Relaxed structures: Fm-3m Ca(100) on I4/mmm Gd2BiO2(001)

1 cell of Ca(100) on 1 of Gd2BiO2(001), with [01-1] along [010]; the film is strained by −1.2% and −1.2% in the plane and +1.4% along its normal. The learned potential PET-MAD placed the film on the substrate, for up to three pairs of terminations. DFT then relaxed up to 6 Å on each side of the interface, with the rest of the substrate held and the rest of the film rigid, and the same atoms of each slab alone.

The interface (2 Bi, 5 Ca, 4 Gd and 4 O atoms), relaxed in r2SCAN+rVV10:
15
Lattice="3.8821 0 0 0 3.8821 0 0 0 38.4" pbc="T T F"
Gd 1.939 1.944 7.329
O 1.94 0.002 8.283
O 3.88 1.944 8.28
Gd 3.878 0.002 9.503
Bi 1.941 1.941 11.553
Gd 3.88 0.006 13.716
O 1.939 0.006 14.855
O 3.88 1.947 14.855
Gd 1.939 1.947 15.977
Bi 3.877 0.011 18.181
Ca 1.934 1.954 19.779
Ca 3.874 0.017 22.681
Ca 1.932 1.959 25.497
Ca 3.871 0.015 28.308
Ca 1.931 1.954 31.059

The slab of I4/mmm Gd2BiO2(001) alone (2 Bi, 4 Gd and 4 O atoms), relaxed in r2SCAN+rVV10:
10
Lattice="3.8821 0 0 0 3.8821 0 0 0 25.6" pbc="T T F"
Gd 1.939 1.944 7.267
O 1.94 0.002 8.221
O 3.88 1.944 8.218
Gd 3.878 0.002 9.441
Bi 1.941 1.941 11.491
Gd 0 0.003 13.673
O 1.941 0.003 14.801
O 3.882 1.944 14.801
Gd 1.941 1.944 15.929
Bi 0 0.004 18.465

The strained slab of Fm-3m Ca(100) alone (5 Ca atoms), relaxed in r2SCAN+rVV10:
5
Lattice="3.8821 0 0 0 3.8821 0 0 0 25.6" pbc="T T F"
Ca 1.929 1.956 7.253
Ca 3.87 0.019 9.983
Ca 1.931 1.963 12.785
Ca 3.871 0.019 15.596
Ca 1.93 1.957 18.347

The interface (2 Bi, 5 Ca, 4 Gd and 4 O atoms), relaxed in r2SCAN+rVV10:
15
Lattice="3.8821 0 0 0 3.8821 0 0 0 38.4" pbc="T T F"
Bi 3.873 0 6.54
Gd 1.93 1.942 9.003
O 1.932 0.001 10.107
O 3.873 1.942 10.107
Gd 3.871 0.003 11.186
Bi 1.941 1.941 13.386
Gd 3.879 0.005 15.517
O 1.938 0.006 16.71
O 3.879 1.946 16.71
Gd 1.938 1.947 17.765
Ca 3.876 0.016 20.866
Ca 1.935 1.961 23.583
Ca 3.875 0.022 26.321
Ca 1.933 1.96 29.133
Ca 3.874 0.016 31.883

The slab of I4/mmm Gd2BiO2(001) alone (2 Bi, 4 Gd and 4 O atoms), relaxed in r2SCAN+rVV10:
10
Lattice="3.8821 0 0 0 3.8821 0 0 0 25.6" pbc="T T F"
Bi 3.873 0 7.266
Gd 1.93 1.942 9.73
O 1.932 0.001 10.834
O 3.873 1.942 10.834
Gd 3.871 0.003 11.913
Bi 1.941 1.941 14.113
Gd 0 0.003 16.132
O 1.941 0.002 17.4
O 0 1.943 17.4
Gd 1.942 1.944 18.396
